Relaxed structures from a DFT study of ScCl (R-3m)

They can include metastable forms and reference structures, such as a clean host or a free molecule. Learned potentials proposed many of the starting structures, and made any amorphous part.

A crystal (ScCl), relaxed in rev-vdW-DF2:
{"group": "R-3m", "cell": {"a": 3.49, "c": 26.358}, "sites": [["Cl", "6c", 0, 0, 0.3914], ["Sc", "6c", 0, 0, 0.2147]]}

A crystal (ScCl, net moment 1.5 μB), relaxed in rev-vdW-DF2:
{"group": "R-3m", "cell": {"a": 3.461, "c": 26.592}, "sites": [["Cl", "6c", 0, 0, 0.3913], ["Sc", "6c", 0, 0, 0.2139]]}
